Relaxed point defects in Ca2AgAs4Mg3 (P-3m1)

Each is one defect in a periodic cell, named by the atoms that it adds and removes. Nearby atoms may have rearranged, and its site needn't be the most stable one. Unless it was free, the lattice is the bulk crystal's, which may come from another functional.

One Ca vacancy (Ag6As24Ca11Mg18), relaxed in r2SCAN:
59
Lattice="8.6323 0 -7.1375 -4.3162 7.4758 -7.1375 4.3162 7.4758 7.1375" pbc="T T T"
Mg 2.106 6.202 -9.799
Mg 6.524 6.199 -9.799
Mg 4.318 10.027 -9.799
As 4.318 5.015 -8.928
As 2.184 8.704 -8.928
As 6.446 8.708 -8.928
Ca 2.158 3.738 -7.138
Ca 6.484 3.729 -7.14
Ca -0.013 7.472 -7.14
Ca 4.316 7.476 -7.143
Ca 6.477 11.226 -7.14
As 4.319 2.489 -5.448
As 8.631 2.525 -5.356
As -2.128 6.214 -5.356
As 2.179 6.247 -5.357
As 6.448 6.239 -5.357
As 4.321 9.941 -5.357
As -0.004 9.967 -5.448
As 8.633 9.971 -5.448
As 6.446 13.688 -5.356
Mg 6.461 1.251 -4.532
Mg 4.314 4.926 -4.483
Ag 0.029 4.956 -4.466
Ag 8.642 5.023 -4.466
Mg -2.147 8.73 -4.532
Mg 6.525 8.749 -4.483
Mg 2.109 8.752 -4.483
Ag 4.277 12.449 -4.466
Mg 8.634 12.446 -4.532
Ag 4.355 2.503 -2.671
Mg 2.107 6.203 -2.655
Mg 6.523 6.199 -2.655
Ag -0.01 9.929 -2.671
Mg 4.318 10.025 -2.655
Ag 8.603 9.996 -2.671
Mg -0.002 2.505 -2.605
Mg 10.78 6.221 -2.605
Mg 2.171 13.701 -2.605
As 2.186 1.264 -1.781
As 4.311 5.011 -1.78
As 2.184 8.712 -1.78
As 6.453 8.704 -1.78
As 10.761 8.737 -1.781
As 0.001 12.426 -1.781
As -0.001 4.98 -1.69
As 8.636 4.985 -1.69
As 4.314 12.462 -1.69
Ca 2.155 3.725 0.002
Ca 6.474 3.738 0
Ca 0 7.476 0
Ca 4.316 7.476 0.005
Ca 8.645 7.479 0.002
Ca 2.149 11.223 0.002
As 2.186 6.244 1.791
As 6.448 6.247 1.791
As 4.314 9.937 1.791
Mg 4.314 4.925 2.662
Mg 6.526 8.75 2.662
Mg 2.108 8.753 2.662
